Relaxed structures from a DFT study of AlMe2Cl adsorbed on bare TiC(100)

They can include metastable forms and reference structures, such as a clean host or a free molecule. Learned potentials proposed many of the starting structures, and made any amorphous part.

A slab (AlC54ClH6Ti52), relaxed in r2SCAN+rVV10 with the first 52 atoms held:
114
Lattice="11.0156 0 0 0 11.0156 0 0 0 28" pbc="T T F"
C 0 0 5
Ti 2.118 0.424 5
C 4.237 0.847 5
Ti 6.355 1.271 5
C 8.473 1.695 5
Ti 10.592 2.118 5
C 1.695 2.542 5
Ti 3.813 2.966 5
C 5.931 3.389 5
Ti 8.05 3.813 5
C 10.168 4.237 5
Ti 1.271 4.66 5
C 3.389 5.084 5
Ti 5.508 5.508 5
C 7.626 5.931 5
Ti 9.745 6.355 5
C 0.847 6.779 5
Ti 2.966 7.203 5
C 5.084 7.626 5
Ti 7.203 8.05 5
C 9.321 8.473 5
Ti 0.424 8.897 5
C 2.542 9.321 5
Ti 4.66 9.745 5
C 6.779 10.168 5
Ti 8.897 10.592 5
Ti 0 0 7.16
C 2.118 0.424 7.16
Ti 4.237 0.847 7.16
C 6.355 1.271 7.16
Ti 8.473 1.695 7.16
C 10.592 2.118 7.16
Ti 1.695 2.542 7.16
C 3.813 2.966 7.16
Ti 5.931 3.389 7.16
C 8.05 3.813 7.16
Ti 10.168 4.237 7.16
C 1.271 4.66 7.16
Ti 3.389 5.084 7.16
C 5.508 5.508 7.16
Ti 7.626 5.931 7.16
C 9.745 6.355 7.16
Ti 0.847 6.779 7.16
C 2.966 7.203 7.16
Ti 5.084 7.626 7.16
C 7.203 8.05 7.16
Ti 9.321 8.473 7.16
C 0.424 8.897 7.16
Ti 2.542 9.321 7.16
C 4.66 9.745 7.16
Ti 6.779 10.168 7.16
C 8.897 10.592 7.16
C 0.001 0 9.319
Ti 2.116 0.423 9.287
C 4.242 0.849 9.329
Ti 6.365 1.285 9.322
C 8.468 1.694 9.336
Ti 10.589 2.119 9.298
C 1.693 2.541 9.312
Ti 3.82 2.967 9.304
C 5.934 3.385 9.336
Ti 8.042 3.803 9.314
C 10.168 4.237 9.318
Ti 1.27 4.661 9.289
C 3.388 5.085 9.318
Ti 5.509 5.502 9.3
C 7.625 5.932 9.321
Ti 9.744 6.357 9.292
C 0.846 6.779 9.316
Ti 2.965 7.201 9.29
C 5.084 7.624 9.314
Ti 7.204 8.046 9.29
C 9.321 8.472 9.317
Ti 0.424 8.896 9.291
C 2.54 9.32 9.315
Ti 4.661 9.743 9.295
C 6.78 10.172 9.331
Ti 8.894 10.6 9.304
Ti 4.212 0.838 11.395
Ti 1.695 2.544 11.388
Ti 10.172 4.245 11.39
Ti 3.378 5.089 11.393
Ti 7.63 5.936 11.397
Ti 0.846 6.78 11.395
Ti 5.08 7.621 11.391
Ti 9.323 8.474 11.395
Ti 2.541 9.315 11.392
Ti 6.775 10.138 11.398
Ti 0.01 11.008 11.39
C 2.12 0.419 11.499
Ti 8.509 1.696 11.482
C 10.615 2.122 11.484
C 3.788 2.969 11.474
Ti 5.914 3.426 11.49
C 8.069 3.833 11.5
C 1.271 4.665 11.496
C 5.501 5.527 11.487
C 9.748 6.358 11.497
C 2.963 7.203 11.496
C 7.201 8.049 11.502
C 0.426 8.895 11.497
C 4.65 9.734 11.476
C 8.91 10.572 11.494
C 6.353 1.267 11.581
Al 6.623 1.364 13.62
H 9.419 1.907 13.568
C 8.551 1.513 14.109
Cl 5.765 3.354 14.115
H 6.06 9.921 14.275
H 4.626 10.916 14.426
H 8.855 0.533 14.488
C 5.711 10.92 14.564
H 8.454 2.2 14.959
H 5.905 0.009 15.637

A slab (AlC54ClH6Ti52), relaxed in r2SCAN+rVV10 with the first 52 atoms held:
114
Lattice="11.0156 0 0 0 11.0156 0 0 0 28" pbc="T T F"
C 0 0 5
Ti 2.118 0.424 5
C 4.237 0.847 5
Ti 6.355 1.271 5
C 8.473 1.695 5
Ti 10.592 2.118 5
C 1.695 2.542 5
Ti 3.813 2.966 5
C 5.931 3.389 5
Ti 8.05 3.813 5
C 10.168 4.237 5
Ti 1.271 4.66 5
C 3.389 5.084 5
Ti 5.508 5.508 5
C 7.626 5.931 5
Ti 9.745 6.355 5
C 0.847 6.779 5
Ti 2.966 7.203 5
C 5.084 7.626 5
Ti 7.203 8.05 5
C 9.321 8.473 5
Ti 0.424 8.897 5
C 2.542 9.321 5
Ti 4.66 9.745 5
C 6.779 10.168 5
Ti 8.897 10.592 5
Ti 0 0 7.16
C 2.118 0.424 7.16
Ti 4.237 0.847 7.16
C 6.355 1.271 7.16
Ti 8.473 1.695 7.16
C 10.592 2.118 7.16
Ti 1.695 2.542 7.16
C 3.813 2.966 7.16
Ti 5.931 3.389 7.16
C 8.05 3.813 7.16
Ti 10.168 4.237 7.16
C 1.271 4.66 7.16
Ti 3.389 5.084 7.16
C 5.508 5.508 7.16
Ti 7.626 5.931 7.16
C 9.745 6.355 7.16
Ti 0.847 6.779 7.16
C 2.966 7.203 7.16
Ti 5.084 7.626 7.16
C 7.203 8.05 7.16
Ti 9.321 8.473 7.16
C 0.424 8.897 7.16
Ti 2.542 9.321 7.16
C 4.66 9.745 7.16
Ti 6.779 10.168 7.16
C 8.897 10.592 7.16
Ti 2.112 0.413 9.314
C 4.236 0.847 9.32
Ti 6.353 1.27 9.291
C 8.473 1.694 9.318
Ti 10.593 2.114 9.297
C 1.694 2.544 9.318
Ti 3.813 2.967 9.291
C 5.931 3.389 9.316
Ti 8.048 3.812 9.289
C 10.168 4.236 9.313
Ti 1.273 4.658 9.287
C 3.39 5.081 9.314
Ti 5.508 5.507 9.29
C 7.624 5.93 9.315
Ti 9.745 6.355 9.295
C 0.847 6.784 9.329
Ti 2.964 7.211 9.304
C 5.086 7.627 9.319
Ti 7.2 8.049 9.289
C 9.325 8.476 9.331
Ti 0.433 8.913 9.322
C 2.538 9.322 9.337
Ti 4.656 9.745 9.301
C 6.778 10.168 9.316
Ti 8.904 10.592 9.305
C 0.002 11.011 9.336
Ti 4.239 0.854 11.397
Ti 8.462 1.701 11.39
Ti 1.7 2.55 11.389
Ti 5.93 3.39 11.395
Ti 10.165 4.234 11.388
Ti 3.391 5.086 11.392
Ti 7.625 5.924 11.392
Ti 0.848 6.752 11.394
Ti 5.092 7.617 11.394
Ti 9.294 8.459 11.399
Ti 6.777 10.169 11.393
Ti 11.004 0.035 11.48
C 2.13 0.448 11.501
C 6.354 1.275 11.498
C 10.585 2.144 11.482
C 3.816 2.968 11.496
C 8.046 3.814 11.496
C 1.271 4.662 11.499
C 5.51 5.506 11.496
C 9.736 6.344 11.476
C 2.979 7.177 11.475
C 7.202 8.045 11.5
Ti 2.582 9.319 11.492
C 4.678 9.746 11.49
C 8.877 10.598 11.495
C 0.42 8.893 11.58
H 10.862 0.972 13.562
Al 0.393 9.189 13.616
C 10.831 0.02 14.103
Cl 2.557 9.13 14.12
H 9.309 7.792 14.25
H 10.747 6.808 14.449
H 9.813 10.946 14.493
C 10.361 7.825 14.561
H 0.498 0.186 14.946
H 10.362 8.064 15.63

A slab (AlC54ClH6Ti52), relaxed in r2SCAN+rVV10 with the first 52 atoms held:
114
Lattice="11.0156 0 0 0 11.0156 0 0 0 28" pbc="T T F"
C 0 0 5
Ti 2.118 0.424 5
C 4.237 0.847 5
Ti 6.355 1.271 5
C 8.473 1.695 5
Ti 10.592 2.118 5
C 1.695 2.542 5
Ti 3.813 2.966 5
C 5.931 3.389 5
Ti 8.05 3.813 5
C 10.168 4.237 5
Ti 1.271 4.66 5
C 3.389 5.084 5
Ti 5.508 5.508 5
C 7.626 5.931 5
Ti 9.745 6.355 5
C 0.847 6.779 5
Ti 2.966 7.203 5
C 5.084 7.626 5
Ti 7.203 8.05 5
C 9.321 8.473 5
Ti 0.424 8.897 5
C 2.542 9.321 5
Ti 4.66 9.745 5
C 6.779 10.168 5
Ti 8.897 10.592 5
Ti 0 0 7.16
C 2.118 0.424 7.16
Ti 4.237 0.847 7.16
C 6.355 1.271 7.16
Ti 8.473 1.695 7.16
C 10.592 2.118 7.16
Ti 1.695 2.542 7.16
C 3.813 2.966 7.16
Ti 5.931 3.389 7.16
C 8.05 3.813 7.16
Ti 10.168 4.237 7.16
C 1.271 4.66 7.16
Ti 3.389 5.084 7.16
C 5.508 5.508 7.16
Ti 7.626 5.931 7.16
C 9.745 6.355 7.16
Ti 0.847 6.779 7.16
C 2.966 7.203 7.16
Ti 5.084 7.626 7.16
C 7.203 8.05 7.16
Ti 9.321 8.473 7.16
C 0.424 8.897 7.16
Ti 2.542 9.321 7.16
C 4.66 9.745 7.16
Ti 6.779 10.168 7.16
C 8.897 10.592 7.16
C 0.001 0 9.319
Ti 2.116 0.423 9.287
C 4.242 0.849 9.329
Ti 6.366 1.285 9.322
C 8.468 1.695 9.336
Ti 10.589 2.119 9.298
C 1.693 2.541 9.312
Ti 3.821 2.967 9.304
C 5.934 3.385 9.336
Ti 8.042 3.804 9.314
C 10.168 4.237 9.317
Ti 1.27 4.661 9.289
C 3.388 5.085 9.318
Ti 5.509 5.502 9.3
C 7.625 5.932 9.321
Ti 9.744 6.357 9.292
C 0.847 6.779 9.316
Ti 2.965 7.201 9.29
C 5.084 7.624 9.315
Ti 7.204 8.046 9.29
C 9.321 8.472 9.317
Ti 0.424 8.896 9.291
C 2.54 9.32 9.315
Ti 4.661 9.743 9.295
C 6.78 10.172 9.331
Ti 8.894 10.599 9.304
Ti 4.212 0.838 11.394
Ti 1.695 2.544 11.388
Ti 10.173 4.245 11.39
Ti 3.378 5.088 11.393
Ti 7.63 5.936 11.398
Ti 0.846 6.78 11.395
Ti 5.08 7.62 11.391
Ti 9.323 8.474 11.395
Ti 2.541 9.316 11.392
Ti 6.775 10.138 11.399
Ti 0.01 11.008 11.39
C 2.12 0.419 11.499
Ti 8.51 1.696 11.481
C 10.616 2.123 11.482
C 3.788 2.969 11.473
Ti 5.914 3.425 11.492
C 8.068 3.833 11.501
C 1.271 4.665 11.496
C 5.501 5.526 11.489
C 9.748 6.358 11.497
C 2.963 7.203 11.496
C 7.201 8.049 11.502
C 0.426 8.895 11.496
C 4.649 9.734 11.476
C 8.91 10.573 11.495
C 6.353 1.266 11.581
Al 6.633 1.357 13.617
H 9.427 1.92 13.567
C 8.56 1.522 14.106
Cl 5.757 3.338 14.118
H 6.127 9.905 14.262
H 4.672 10.867 14.445
H 8.866 0.546 14.49
C 5.759 10.894 14.565
H 8.452 2.212 14.954
H 5.971 10.991 15.636

A slab (AlC54ClH6Ti52), relaxed in r2SCAN+rVV10 with the first 52 atoms held:
114
Lattice="11.0156 0 0 0 11.0156 0 0 0 28" pbc="T T F"
C 0 0 5
Ti 2.118 0.424 5
C 4.237 0.847 5
Ti 6.355 1.271 5
C 8.473 1.695 5
Ti 10.592 2.118 5
C 1.695 2.542 5
Ti 3.813 2.966 5
C 5.931 3.389 5
Ti 8.05 3.813 5
C 10.168 4.237 5
Ti 1.271 4.66 5
C 3.389 5.084 5
Ti 5.508 5.508 5
C 7.626 5.931 5
Ti 9.745 6.355 5
C 0.847 6.779 5
Ti 2.966 7.203 5
C 5.084 7.626 5
Ti 7.203 8.05 5
C 9.321 8.473 5
Ti 0.424 8.897 5
C 2.542 9.321 5
Ti 4.66 9.745 5
C 6.779 10.168 5
Ti 8.897 10.592 5
Ti 0 0 7.16
C 2.118 0.424 7.16
Ti 4.237 0.847 7.16
C 6.355 1.271 7.16
Ti 8.473 1.695 7.16
C 10.592 2.118 7.16
Ti 1.695 2.542 7.16
C 3.813 2.966 7.16
Ti 5.931 3.389 7.16
C 8.05 3.813 7.16
Ti 10.168 4.237 7.16
C 1.271 4.66 7.16
Ti 3.389 5.084 7.16
C 5.508 5.508 7.16
Ti 7.626 5.931 7.16
C 9.745 6.355 7.16
Ti 0.847 6.779 7.16
C 2.966 7.203 7.16
Ti 5.084 7.626 7.16
C 7.203 8.05 7.16
Ti 9.321 8.473 7.16
C 0.424 8.897 7.16
Ti 2.542 9.321 7.16
C 4.66 9.745 7.16
Ti 6.779 10.168 7.16
C 8.897 10.592 7.16
C -0.001 0.002 9.319
Ti 2.119 0.424 9.291
C 4.237 0.847 9.316
Ti 6.356 1.269 9.291
C 8.474 1.694 9.316
Ti 10.592 2.115 9.289
C 1.696 2.54 9.315
Ti 3.814 2.964 9.289
C 5.932 3.388 9.318
Ti 8.05 3.82 9.305
C 10.166 4.241 9.331
Ti 1.271 4.661 9.295
C 3.39 5.084 9.313
Ti 5.512 5.508 9.297
C 7.631 5.934 9.336
Ti 9.729 6.364 9.322
C 0.842 6.779 9.329
Ti 2.969 7.204 9.287
C 5.082 7.625 9.318
Ti 7.213 8.044 9.314
C 9.32 8.469 9.337
Ti 0.415 8.896 9.304
C 2.545 9.322 9.314
Ti 4.659 9.745 9.291
C 6.78 10.168 9.32
Ti 8.897 10.587 9.301
Ti 0.009 0.008 11.394
Ti 4.236 0.846 11.395
Ti 8.473 1.693 11.393
Ti 1.702 2.541 11.392
Ti 5.925 3.377 11.39
Ti 10.183 4.21 11.399
Ti 3.392 5.081 11.388
Ti 0.874 6.78 11.394
Ti 5.077 7.632 11.389
Ti 2.541 9.323 11.392
Ti 6.772 10.17 11.397
C 2.12 0.426 11.496
C 6.351 1.27 11.498
C 10.597 2.118 11.501
C 3.812 2.962 11.496
C 8.044 3.793 11.495
C 1.282 4.652 11.476
C 5.482 5.501 11.482
Ti 7.591 5.92 11.48
C 2.964 7.202 11.499
C 7.178 8.062 11.501
Ti 9.323 8.513 11.492
C 0.449 8.91 11.475
C 4.658 9.748 11.496
C 8.895 10.61 11.49
C 9.748 6.351 11.58
H 6.653 5.779 13.56
Al 9.452 6.323 13.616
C 7.605 5.748 14.102
Cl 9.514 8.487 14.121
H 10.848 4.222 14.251
H 7.694 4.731 14.493
H 0.816 5.66 14.451
C 10.815 5.274 14.562
H 7.439 6.432 14.944
H 10.575 5.274 15.631

A slab (AlC54ClH6Ti52), relaxed in rev-vdW-DF2 with the first 52 atoms held:
114
Lattice="11.0101 0 0 0 11.0101 0 0 0 27.986" pbc="T T F"
C 0 0 4.998
Ti 2.117 0.424 4.998
C 4.235 0.847 4.998
Ti 6.352 1.27 4.998
C 8.469 1.694 4.998
Ti 10.587 2.117 4.998
C 1.694 2.541 4.998
Ti 3.811 2.965 4.998
C 5.928 3.387 4.998
Ti 8.046 3.811 4.998
C 10.163 4.235 4.998
Ti 1.27 4.658 4.998
C 3.387 5.082 4.998
Ti 5.505 5.505 4.998
C 7.622 5.928 4.998
Ti 9.74 6.352 4.998
C 0.847 6.776 4.998
Ti 2.965 7.199 4.998
C 5.082 7.622 4.998
Ti 7.199 8.046 4.998
C 9.316 8.469 4.998
Ti 0.424 8.893 4.998
C 2.541 9.316 4.998
Ti 4.658 9.74 4.998
C 6.776 10.163 4.998
Ti 8.893 10.587 4.998
Ti 0 0 7.156
C 2.117 0.424 7.156
Ti 4.235 0.847 7.156
C 6.352 1.27 7.156
Ti 8.469 1.694 7.156
C 10.587 2.117 7.156
Ti 1.694 2.541 7.156
C 3.811 2.965 7.156
Ti 5.928 3.387 7.156
C 8.046 3.811 7.156
Ti 10.163 4.235 7.156
C 1.27 4.658 7.156
Ti 3.387 5.082 7.156
C 5.505 5.505 7.156
Ti 7.622 5.928 7.156
C 9.74 6.352 7.156
Ti 0.847 6.776 7.156
C 2.965 7.199 7.156
Ti 5.082 7.622 7.156
C 7.199 8.046 7.156
Ti 9.316 8.469 7.156
C 0.424 8.893 7.156
Ti 2.541 9.316 7.156
C 4.658 9.74 7.156
Ti 6.776 10.163 7.156
C 8.893 10.587 7.156
C 0.001 0 9.312
Ti 2.116 0.423 9.281
C 4.239 0.849 9.321
Ti 6.361 1.284 9.315
C 8.465 1.694 9.329
Ti 10.583 2.118 9.291
C 1.693 2.54 9.306
Ti 3.818 2.965 9.296
C 5.931 3.385 9.328
Ti 8.039 3.802 9.305
C 10.163 4.235 9.31
Ti 1.269 4.659 9.283
C 3.387 5.082 9.311
Ti 5.506 5.499 9.293
C 7.622 5.928 9.314
Ti 9.739 6.353 9.285
C 0.846 6.776 9.31
Ti 2.964 7.198 9.284
C 5.081 7.621 9.307
Ti 7.2 8.042 9.283
C 9.316 8.468 9.311
Ti 0.424 8.892 9.284
C 2.539 9.315 9.309
Ti 4.658 9.738 9.288
C 6.776 10.167 9.322
Ti 8.89 10.594 9.296
Ti 4.213 0.838 11.387
Ti 1.694 2.542 11.38
Ti 10.167 4.242 11.382
Ti 3.378 5.086 11.385
Ti 7.626 5.933 11.389
Ti 0.846 6.776 11.387
Ti 5.078 7.618 11.383
Ti 9.318 8.469 11.387
Ti 2.54 9.312 11.385
Ti 6.772 10.136 11.387
Ti 0.009 11.004 11.382
C 2.118 0.419 11.499
Ti 8.501 1.694 11.466
C 10.61 2.121 11.483
C 3.787 2.967 11.476
Ti 5.913 3.421 11.48
C 8.064 3.83 11.501
C 1.271 4.663 11.496
C 5.499 5.525 11.486
C 9.743 6.354 11.498
C 2.961 7.199 11.496
C 7.198 8.044 11.501
C 0.425 8.891 11.497
C 4.648 9.73 11.478
C 8.904 10.568 11.497
C 6.349 1.265 11.574
Al 6.625 1.368 13.627
H 9.427 1.9 13.562
C 8.559 1.513 14.125
Cl 5.765 3.38 14.104
H 6.041 9.924 14.3
H 4.594 10.934 14.424
H 8.861 0.526 14.51
C 5.685 10.931 14.58
H 8.47 2.214 14.975
H 5.866 0.038 15.662

A slab (AlC54ClH6Ti52), relaxed in vdW-DF2 with the first 52 atoms held:
114
Lattice="11.2415 0 0 0 11.2415 0 0 0 28.574" pbc="T T F"
C 0 0 5.103
Ti 2.161 0.433 5.103
C 4.324 0.864 5.103
Ti 6.485 1.297 5.103
C 8.647 1.73 5.103
Ti 10.809 2.161 5.103
C 1.73 2.594 5.103
Ti 3.891 3.027 5.103
C 6.053 3.459 5.103
Ti 8.215 3.891 5.103
C 10.376 4.324 5.103
Ti 1.297 4.755 5.103
C 3.459 5.188 5.103
Ti 5.621 5.621 5.103
C 7.782 6.053 5.103
Ti 9.945 6.485 5.103
C 0.864 6.918 5.103
Ti 3.027 7.351 5.103
C 5.188 7.782 5.103
Ti 7.351 8.215 5.103
C 9.512 8.647 5.103
Ti 0.433 9.079 5.103
C 2.594 9.512 5.103
Ti 4.755 9.945 5.103
C 6.918 10.376 5.103
Ti 9.079 10.809 5.103
Ti 0 0 7.307
C 2.161 0.433 7.307
Ti 4.324 0.864 7.307
C 6.485 1.297 7.307
Ti 8.647 1.73 7.307
C 10.809 2.161 7.307
Ti 1.73 2.594 7.307
C 3.891 3.027 7.307
Ti 6.053 3.459 7.307
C 8.215 3.891 7.307
Ti 10.376 4.324 7.307
C 1.297 4.755 7.307
Ti 3.459 5.188 7.307
C 5.621 5.621 7.307
Ti 7.782 6.053 7.307
C 9.945 6.485 7.307
Ti 0.864 6.918 7.307
C 3.027 7.351 7.307
Ti 5.188 7.782 7.307
C 7.351 8.215 7.307
Ti 9.512 8.647 7.307
C 0.433 9.079 7.307
Ti 2.594 9.512 7.307
C 4.755 9.945 7.307
Ti 6.918 10.376 7.307
C 9.079 10.809 7.307
C 0.003 0.001 9.509
Ti 2.159 0.432 9.474
C 4.33 0.868 9.524
Ti 6.491 1.315 9.507
C 8.639 1.729 9.53
Ti 10.809 2.163 9.483
C 1.726 2.593 9.506
Ti 3.902 3.027 9.496
C 6.055 3.453 9.527
Ti 8.204 3.882 9.502
C 10.378 4.323 9.508
Ti 1.295 4.756 9.475
C 3.458 5.189 9.508
Ti 5.622 5.614 9.487
C 7.782 6.055 9.51
Ti 9.945 6.486 9.476
C 0.864 6.918 9.507
Ti 3.026 7.349 9.475
C 5.188 7.781 9.503
Ti 7.352 8.209 9.472
C 9.513 8.645 9.506
Ti 0.433 9.078 9.476
C 2.592 9.511 9.506
Ti 4.756 9.944 9.483
C 6.918 10.382 9.519
Ti 9.078 10.815 9.488
Ti 4.298 0.852 11.627
Ti 1.728 2.596 11.616
Ti 10.377 4.33 11.615
Ti 3.444 5.195 11.616
Ti 7.789 6.061 11.618
Ti 0.863 6.918 11.619
Ti 5.184 7.777 11.613
Ti 9.515 8.648 11.616
Ti 2.593 9.505 11.616
Ti 6.918 10.343 11.609
Ti 0.009 11.234 11.615
C 2.164 0.428 11.729
Ti 8.678 1.728 11.677
C 10.821 2.163 11.72
C 3.864 3.032 11.704
Ti 6.036 3.504 11.729
C 8.237 3.911 11.718
C 1.297 4.761 11.724
C 5.614 5.643 11.709
C 9.948 6.489 11.724
C 3.023 7.351 11.723
C 7.351 8.217 11.727
C 0.435 9.078 11.724
C 4.748 9.932 11.701
C 9.093 10.79 11.71
C 6.488 1.29 11.866
Al 6.672 1.405 13.981
H 9.409 1.848 14.047
Cl 5.952 3.527 14.394
H 4.41 0.218 14.616
C 8.582 1.378 14.592
H 8.894 0.352 14.81
H 5.75 10.332 14.779
C 5.462 0.138 14.916
H 8.536 1.928 15.541
H 5.5 0.353 15.99
